Relaxed structures: amorphous As22Ge17S37Se24

A learned potential made each cell by melting and quenching, and DFT then relaxed it at 0 K.

A cell of the glass, with its volume free (As22Ge17S37Se24), relaxed in r2SCAN+rVV10:
100
Lattice="14.0736 0 0 0 14.0736 0 0 0 14.0736" pbc="T T T"
S 6.639 4.903 0.049
S 10.909 7.586 0.012
As 7.025 8.811 0.185
Se 11.831 14.057 0.221
S 7.644 1.404 0.541
Ge 5.927 2.825 0.627
S 0.111 6.308 0.565
Ge 14.031 10.53 0.591
S 4.701 12.194 0.599
Se 2.168 4.093 0.683
Se 0.968 12.591 1.204
As 3.031 1.956 1.342
Ge 12.498 7.381 1.55
Ge 5.763 10.435 1.569
S 10.784 3.052 1.86
As 0.177 4.506 1.923
Se 8.261 8.204 2.16
Ge 11.582 1.016 2.341
Ge 8.837 2.04 2.323
S 4.775 2.824 2.538
Se 13.376 9.355 2.529
As 9.369 10.293 2.619
Se 7.426 11.775 2.629
Se 4.407 9.124 3.048
Se 11.374 6.172 3.21
S 9.721 0.229 3.311
S 7.678 3.534 3.479
S 13.406 1.214 3.648
S 1.047 5.469 3.832
Se 6.322 0.28 4.107
S 11.95 12.002 4.114
Se 6.518 6.044 4.609
As 6.087 9.496 4.725
Ge 13.15 5.898 4.756
S 9.583 9.722 4.827
Ge 13.083 13.625 5.139
As 6.526 2.432 5.168
S 5.029 11.429 5.417
As 2.794 13.903 5.353
S 2.059 1.904 5.715
S 12.948 7.926 5.691
As 10.308 11.697 5.669
Se 0.915 12.387 5.719
S 12.367 4.067 5.828
As 6.743 12.805 5.95
As 8.452 5.845 6.066
As 5.383 7.526 6.177
S 8.325 2.206 6.534
Se 1.831 9.18 6.958
Se 11.917 0.383 7.071
S 4.033 3.759 7.539
Se 7.447 7.569 7.466
Se 11.473 10.617 7.517
S 5.832 0.023 7.618
Ge 3.664 13.508 7.648
As 7.625 4.061 7.679
S 0.74 5.87 7.7
As 13.95 8.004 7.723
As 2.03 2.718 7.89
Ge 12.841 4.805 7.855
S 11.135 6.248 8.179
S 4.098 11.503 8.596
Ge 12.069 12.629 8.64
Se 4.22 8.245 8.988
As 9.576 3.311 9.124
As 2.518 10.016 9.143
Se 2.634 0.847 9.222
S 12.843 3.067 9.242
As 4.696 5.108 9.192
S 0.121 12.201 9.334
Se 7.733 10.039 9.548
As 8.56 13.829 9.597
S 8.303 1.882 10.358
Ge 11.184 6.34 10.406
As 2.627 5.888 10.476
Ge 5.981 8.697 10.497
Se 10.735 13.121 10.539
S 5.46 3.699 10.822
S 10.773 8.487 10.932
Se 1.952 3.63 11.117
Ge 13.694 3.968 11.135
S 13.316 6.164 11.078
Se 9.703 4.654 11.153
S 7.128 6.913 11.225
S 13.813 0.717 11.409
S 7.326 13.362 11.474
Ge 7.298 11.139 11.598
As 0.332 12.621 11.59
Se 2.752 12.796 11.762
S 5.29 10.184 12.029
Ge 5.686 5.446 12.177
S 3.726 6.51 12.365
As 12.312 8.535 12.591
S 12.536 3.242 12.907
Se 12.095 10.847 13.272
Se 8.658 10.366 13.377
S 4.288 1.874 13.511
As 13.696 1.386 13.556
S 1.789 9.627 13.66
Ge 2.677 11.689 13.866

A cell of the glass, with its volume free (As22Ge17S37Se24), relaxed in r2SCAN+rVV10:
100
Lattice="14.1409 0 0 0 14.1409 0 0 0 14.1409" pbc="T T T"
As 7.275 8.239 0.175
S 12.257 2.659 0.303
As 3.363 2.863 0.444
As 3.303 5.351 0.398
S 2.12 8.396 0.404
Se 9.108 0.424 0.535
S 12.943 7.645 0.498
S 9.508 8.016 0.519
Ge 11.045 13.15 0.459
Se 5.729 2.513 0.897
S 2.674 13.992 0.861
S 6.656 6.295 1.201
Se 4.614 10.639 1.236
As 6.701 11.872 1.209
Ge 9.838 9.969 1.628
S 0.142 10.971 1.585
Ge 0.321 8.769 1.705
S 2.838 5.305 2.639
S 6.068 13.551 2.613
As 0.886 4.13 2.69
Se 11.669 13.343 2.712
Ge 3.83 13.851 2.771
S 9.764 5.422 2.886
Se 8.01 10.735 2.917
As 7.958 6.743 3.027
Ge 12.728 11.286 3.149
S 11.362 9.488 3.215
As 8.941 3.343 3.3
As 13.358 5.978 3.369
Se 11.17 2.397 3.457
S 0.478 7.812 3.709
S 3.586 1.668 3.79
S 2.823 12.299 4
Se 6.619 5.311 4.484
As 4.35 7.707 4.486
As 0.996 13.527 4.605
As 5.704 1.673 4.759
Se 0.81 3.362 4.969
S 9.661 13.939 5.244
Se 2.902 9.502 5.32
Se 13.703 11.656 5.28
S 6.186 8.647 5.544
As 10.686 1.784 5.75
Se 8.719 3.212 5.694
As 13.873 5.408 5.739
Se 5.788 13.648 5.902
S 11.685 4.896 6.018
Se 3.637 6.161 6.222
Ge 7.1 6.792 6.339
S 5.239 2.822 6.657
Se 1.589 0.093 6.829
Se 9.281 7.521 6.988
Se 7.974 11.398 7.106
Ge 3.116 8.231 7.263
Ge 9.227 13.377 7.345
Ge 5.932 0.968 7.733
As 2.111 12.079 7.721
As 11.76 5.114 8.273
S 6.489 5.904 8.31
S 1.179 8.196 8.345
S 11.23 13.382 8.348
S 4.805 9.137 8.417
Se 8.167 1.016 8.544
S 12.671 3.084 8.663
Se 11.016 9.826 8.795
S 9.725 4.365 8.933
Ge 8.609 6.288 8.936
As 8.616 10.103 9.06
Se 4.216 0.82 9.382
Se 0.505 11.852 9.528
As 3.884 12.605 9.489
S 1.396 4.741 9.786
As 11.135 11.893 10.071
Ge 1.561 6.932 10.156
Ge 13.622 3.814 10.539
As 3.869 9.247 10.469
S 8.929 11.787 10.572
S 3.639 7.014 10.943
As 1.945 13.08 11.015
Se 8.983 7.391 11.051
S 10.628 1.501 11.244
S 0.126 8.042 11.421
S 0.159 1.942 11.54
S 7.177 1.671 11.566
Se 5.972 9.678 11.584
Se 12.233 5.3 11.761
As 6.77 7.422 11.967
S 3.654 2.377 12.355
Ge 12.41 1.433 12.582
Se 2.119 11.247 12.575
Ge 9.047 1.854 12.773
S 5.398 13.2 12.768
Ge 5.498 1.329 13.004
S 12.787 13.492 13.23
Ge 0.611 7.185 13.41
S 9.083 3.977 13.47
S 1.256 5.059 13.565
As 11.222 4.565 13.888
S 10.508 11.086 13.966
Ge 3.689 12.308 13.952

A cell of the glass, with its volume free (As22Ge17S37Se24), relaxed in r2SCAN+rVV10:
100
Lattice="14.3597 0 0 0 14.3597 0 0 0 14.3597" pbc="T T T"
Se 4.862 3.397 0.015
As 2.468 9.927 0.235
S 10.667 2.307 0.389
Ge 6.08 12.354 0.653
S 11.456 5.711 0.884
Se 0.967 3.66 1.01
Se 4.79 10.427 1.126
As 7.613 6.198 1.152
S 11.171 11.259 1.194
S 5.863 0.103 1.322
Ge 9.544 12.768 1.501
Ge 3.155 2.866 1.563
S 13.427 0.18 1.847
S 2.571 0.7 1.836
Ge 10.37 4.017 1.842
S 7.734 11.595 1.991
Ge 11.527 1.291 2.189
S 5.735 6.789 2.244
Se 13.068 8.423 2.183
Ge 0.623 1.712 2.32
As 10.905 7.358 2.328
Se 8.2 4.346 2.617
As 7.406 8.109 2.851
Se 1.926 8.873 2.975
S 9.991 14.224 3.091
S 3.968 3.656 3.488
Se 11.711 3.137 3.608
As 3.461 10.533 3.886
Ge 12.583 9.63 4.146
S 13.729 11.547 4.15
S 1.089 5.81 4.168
As 3.044 7.197 4.289
S 11.339 6.358 4.366
S 0.6 2.209 4.505
S 10.347 9.834 4.482
Ge 2.078 3.918 4.683
S 4.972 9.249 4.674
As 6.907 0.659 4.829
S 7.815 7.26 4.963
S 8.71 1.945 5.297
Ge 9.932 7.77 5.366
Se 7.481 12.711 5.449
S 13.435 8.849 6.046
Se 2.35 10.352 6.226
As 14.234 10.97 6.305
As 2.018 7.937 6.404
S 11.473 13.048 6.594
S 5.885 1.336 6.729
S 2.695 3.498 6.796
Se 0.659 14.117 6.867
Se 12.101 2.165 7.115
As 7.61 2.768 7.101
S 13.289 5.519 7.088
Se 4.029 7.295 7.587
S 10.285 7.867 7.575
S 5.427 11.413 7.847
As 7.26 12.786 7.818
As 12.805 0.032 7.869
As 8.707 10.774 8.044
Ge 3.204 5.172 8.232
Ge 11.481 6.055 8.227
S 9.823 4.569 8.252
Ge 10.807 11.98 8.431
As 0.07 6.749 8.717
S 8.681 1.532 8.751
Se 3.443 0.565 8.988
Ge 1.547 13.531 9
As 10.649 2.624 9.065
S 4.99 4.253 9.244
Se 7.139 7.195 9.235
Se 2.153 11.264 9.358
Se 12.646 10.745 9.453
S 1.446 5.181 9.659
Ge 4.502 11.562 9.892
Se 12.517 6.607 10.272
S 8.485 10.714 10.281
Se 10.745 13.622 10.258
As 5.57 5.98 10.626
As 4.896 13.956 10.597
S 1.678 8.369 10.726
S 0.207 14.114 10.718
Ge 7.145 8.96 10.831
Ge 12.861 12.667 10.815
Se 4.876 9.686 11.273
As 0.734 10.218 11.675
As 7.874 13.763 11.998
Se 7.233 4.813 12.054
As 9.066 6.272 12.051
Se 3.631 0.035 12.59
S 7.222 1.459 12.596
As 1.311 7.198 12.644
S 2.427 11.261 12.747
S 6.587 12.145 12.838
Se 8.054 8.26 12.929
S 12.98 12.226 13.018
As 10.912 11.405 13.295
S 14.353 8.878 13.453
Se 9.864 13.663 13.606
Ge 5.343 1.165 13.769
Se 3.316 7.755 13.87

A cell of the glass, with its volume free (As22Ge17S37Se24), relaxed in r2SCAN+rVV10:
100
Lattice="14.0598 0 0 0 14.0598 0 0 0 14.0598" pbc="T T T"
S 6.266 7.867 0.096
S 0.66 12.759 0.061
S 3.876 0.797 0.165
As 2.958 8.74 0.179
Se 11.952 7.735 0.327
As 0.101 2.987 0.373
S 5.11 4.572 0.527
Se 9.037 5.582 0.496
As 11.74 10.14 0.636
As 7.854 12.521 0.623
As 9.834 3.222 0.729
As 1.659 4.978 0.708
Ge 6.806 5.964 1.146
As 9.268 9.621 1.198
Se 4.143 11.929 1.9
Ge 0.088 13.636 2.04
Se 1.181 1.668 2.128
S 11.55 3.26 2.27
S 0.179 5.764 2.273
S 8.825 11.502 2.405
Se 11.825 13.293 2.435
Se 2.71 8.683 2.559
Se 5.678 1.982 2.886
As 4.66 10.01 3.244
S 8.949 0.733 3.342
Se 6.516 6.691 3.402
Se 3.155 4.54 3.617
S 10.524 6.799 3.626
Se 12.759 9.537 3.702
Ge 10.193 2.575 3.847
As 0.748 4.273 3.906
S 0.797 12.51 3.869
S 8.4 3.896 4.057
Ge 12.723 11.899 4.176
As 3.728 2.285 4.289
Ge 8.571 6.096 4.432
As 7.163 1.252 4.643
S 3.647 11.117 4.95
Ge 11.015 8.561 4.958
S 6.557 13.166 4.997
S 9.107 9.644 5.405
Se 11.62 2.184 5.695
Se 0.152 5.797 5.714
S 4.94 2.844 6.128
S 11.667 12.053 6.129
S 8.02 6.359 6.589
S 1.417 2.413 6.786
As 10.784 4.072 6.925
As 8.585 1.154 7.016
Se 4.935 8.105 7.021
Ge 4.19 10.333 6.97
Ge 5.631 13.407 7.016
S 3.432 13.926 6.972
Se 11.5 7.774 7.151
Ge 9.146 8.202 7.156
S 1.227 8.587 7.158
Ge 1.026 4.529 7.496
As 12.964 13.362 7.496
As 3.5 2.02 7.696
S 8.759 3.224 7.69
As 1.855 10.638 7.809
S 5.843 11.444 8.007
Ge 2.947 7.582 8.21
S 6.769 0.819 8.286
S 11.253 0.491 8.409
Se 3.11 5.226 8.392
As 11.874 3.617 9.177
S 13.745 4.928 9.208
Se 8.375 9.004 9.188
As 10.482 10.314 9.28
Se 13.071 12.054 9.519
S 10.505 5.162 10.002
S 2.035 10.454 10.045
S 9.412 12.136 10.09
As 11.227 13.472 10.441
S 9.149 1.669 10.541
As 2.761 8.411 10.546
S 12.989 8.247 10.807
Se 5.086 8.877 11.034
Se 4.594 2.708 11.094
S 2.889 13.526 11.299
Se 6.744 5.658 11.367
As 10.973 9.101 11.464
Ge 9.325 3.907 11.589
S 6.488 13.39 11.746
Ge 4.653 0.568 12.129
Ge 8.151 0.785 12.275
S 0.806 2.04 12.493
As 4.998 6.966 12.505
Ge 5.983 3.816 12.628
Se 0.667 5.691 12.646
S 11.749 10.905 12.566
Ge 13.764 7.832 12.88
S 11.152 3.421 13.022
Ge 1.953 0.266 13.182
Se 8.131 10.542 13.349
S 0.998 9.577 13.464
S 7.204 2.271 13.667
Se 9.706 13.856 13.735
Se 4.307 10.784 13.938

A cell of the glass, with its volume free (As22Ge17S37Se24), relaxed in r2SCAN+rVV10:
100
Lattice="14.1749 0 0 0 14.1749 0 0 0 14.1749" pbc="T T T"
S 13.781 9.425 0.055
As 11.775 10.511 0.106
Se 2.319 13.11 0.148
As 12.136 0.47 0.231
S 11.079 2.458 0.326
Se 4.783 9.884 0.522
S 5.109 2.231 1.293
Ge 6.589 11.054 1.48
As 12.908 5.493 1.765
S 0.024 2.778 1.864
Se 10.608 13.504 1.949
Ge 7.984 3.95 2.006
S 0.685 6.692 2.043
Se 11.392 7.369 2.016
Ge 13.486 8.445 2.03
S 13.664 12.217 2.037
Se 8.192 1.624 2.206
Se 7.936 9.354 2.425
As 10.501 2.221 2.531
As 1.677 12.653 2.451
S 10.002 4.53 2.693
As 1.983 2.282 2.779
Se 2.488 10.402 2.844
Se 6.084 12.681 3.134
Ge 4.884 3.329 3.237
S 2.906 4.334 3.212
As 12.472 13.536 3.444
S 6.51 4.812 3.477
As 6.302 8.154 3.789
S 13.196 9.445 4.017
As 8.276 12.213 4.109
Ge 1.015 10.185 4.676
As 3.413 0.366 4.766
Se 1.358 1.667 5.011
S 5.126 1.897 4.95
S 13.801 5.535 5.047
Se 11.486 11.921 4.991
As 8.21 7.179 5.126
S 5.598 9.611 5.342
S 8.313 14.034 5.47
S 9.233 9.055 5.822
Ge 7.552 10.575 5.847
S 0.818 12.152 5.797
S 11.632 1.304 6.032
S 1.938 8.615 5.956
S 8.946 3.298 6.143
As 11.779 5.78 6.113
Ge 10.38 13.623 6.205
Ge 0.403 7.068 6.482
S 3.757 13.948 6.911
Se 5.646 5.197 6.965
S 12.551 7.661 7.207
As 2.626 11.983 7.216
As 6.999 7.215 7.294
As 10.558 2.575 7.596
Ge 7.656 4.222 7.714
S 12.085 4.242 7.765
S 7.023 11.425 7.874
Se 1.818 5.97 8.021
S 8.664 6.104 8.401
Se 10.649 12.867 8.431
As 0.945 0.802 8.473
Se 3.678 3.117 8.774
S 4.024 8.413 9.119
Ge 8.881 11.427 9.087
S 7.335 2.737 9.34
S 9.52 9.284 9.34
Se 1.649 12.797 9.272
Se 12.926 0.737 9.495
As 1.942 7.705 9.703
As 2.113 2.129 10.302
Ge 5.466 3.567 10.295
S 0.587 3.845 10.277
As 4.394 10.343 10.277
Se 12.002 6.882 10.442
Se 12.733 10.835 10.63
Se 6.06 5.775 10.915
Ge 11.123 9.095 10.921
S 8.421 12.689 10.878
Ge 13.161 2.533 11.014
S 11.178 3.54 11.218
Se 6.429 9.47 11.336
S 2.385 6.186 11.361
S 2.71 10.129 11.842
Se 5.107 2.224 12.193
Ge 6.987 11.595 12.17
S 5.088 12.817 12.167
As 11.292 5.521 12.332
As 4.342 6.808 12.285
As 12.822 12.091 12.645
S 11.142 13.654 12.607
S 14.013 1.59 12.834
Se 10.217 9.152 13.078
Ge 3.718 11.485 13.328
Se 13.468 5.519 13.476
Ge 0.929 3.403 13.881
Ge 5.46 3.818 13.902
Se 7.632 4.762 13.989
S 3.928 5.433 14.077
S 7.985 11.924 14.141

A cell of the glass, with its volume free (As22Ge17S37Se24), relaxed in r2SCAN+rVV10:
100
Lattice="14.1393 0 0 0 14.1393 0 0 0 14.1393" pbc="T T T"
Ge 10.591 1.387 0.252
S 7.329 12.38 0.399
Se 7.973 8.295 0.514
As 2.965 0.915 0.647
Ge 0.819 4.035 0.667
As 2.336 7.154 0.807
Se 10.617 10.3 1.043
Se 10.214 3.542 1.161
As 10.269 7.935 1.253
Se 4.697 7.376 1.405
S 2.086 10.585 1.369
As 5.729 11.199 1.435
S 13.75 2.481 1.779
Se 10.689 13.845 1.929
As 12.782 10.846 1.999
S 7.186 1.18 2.138
Ge 8.361 13.414 2.12
Se 6.992 4.768 2.168
S 1.749 5.386 2.178
S 13.487 8.728 2.17
S 3.513 2.051 2.541
Ge 8.445 2.934 2.611
Se 4.617 12.933 2.755
As 1.54 8.983 2.866
S 0.93 13.65 2.945
Ge 2.455 11.969 3.078
As 7.219 10.297 3.2
As 4.269 6.703 3.661
As 5.41 4.46 3.941
Ge 2.18 1.015 4.015
As 13.196 2.555 3.97
S 8.178 12.207 3.982
Se 12.569 4.848 4.377
Se 12.376 11.349 4.381
S 5.375 10.094 4.478
S 9.109 2.784 4.727
Se 1.907 10.441 4.801
As 8.924 5.053 4.972
As 5.949 7.95 5.047
Se 10.137 8.58 5
S 1.068 2.625 5.088
As 12.491 9.097 5.116
Se 3.328 13.924 5.714
Se 6.7 5.069 5.908
Se 1.089 7.243 6.084
As 3.226 6.109 6.425
Ge 11.782 4.297 6.549
S 4.57 7.866 6.866
S 11.7 2.089 6.973
S 9.836 5.271 7.017
Ge 9.751 9.674 7.036
S 10.059 11.909 7.178
Se 6.831 13.522 7.151
As 2.005 0.642 7.575
S 4.891 2.436 7.583
S 7.583 9.692 7.557
As 12.882 9.742 7.567
Se 0.379 13.045 7.796
S 13.078 4.869 8.271
As 0.308 7.86 8.275
Ge 8.084 11.797 8.251
S 2.909 5.357 8.535
S 11.111 8.733 8.524
Ge 5.507 0.585 8.702
Ge 12.409 2.843 8.979
Ge 4.8 4.2 8.989
S 6.635 5.444 9.042
S 1.901 9.334 8.97
S 3.505 13.611 9.042
S 5.222 9.876 9.477
Se 11.284 13.762 9.901
S 14.103 1.882 9.982
Ge 13.74 13.647 10.014
S 10.705 3.251 10.383
Se 8.396 7.936 10.522
S 8.171 11.766 10.497
Se 6.441 0.922 10.81
Ge 7.017 9.853 10.772
Se 13.154 11.296 10.829
Ge 0.902 9.926 10.91
As 2.863 0.816 10.962
S 4.599 3.991 11.177
As 6.01 5.847 11.195
As 4.136 8.95 11.267
Ge 10.924 1.323 11.472
S 1.261 13.593 11.667
As 0.975 6.221 11.759
Se 2.799 10.78 12.03
S 14.117 8.224 12.099
As 4.815 13.786 12.11
Se 7.811 4.894 12.514
Ge 8.697 7.078 12.747
S 5.872 9.571 12.673
S 9.12 0.942 12.765
S 2.91 6.239 12.974
S 12.431 1.428 13.141
Se 13.534 5.242 13.349
S 10.833 7.085 13.328
Se 2.4 2.877 13.487
S 5.04 1.057 13.847
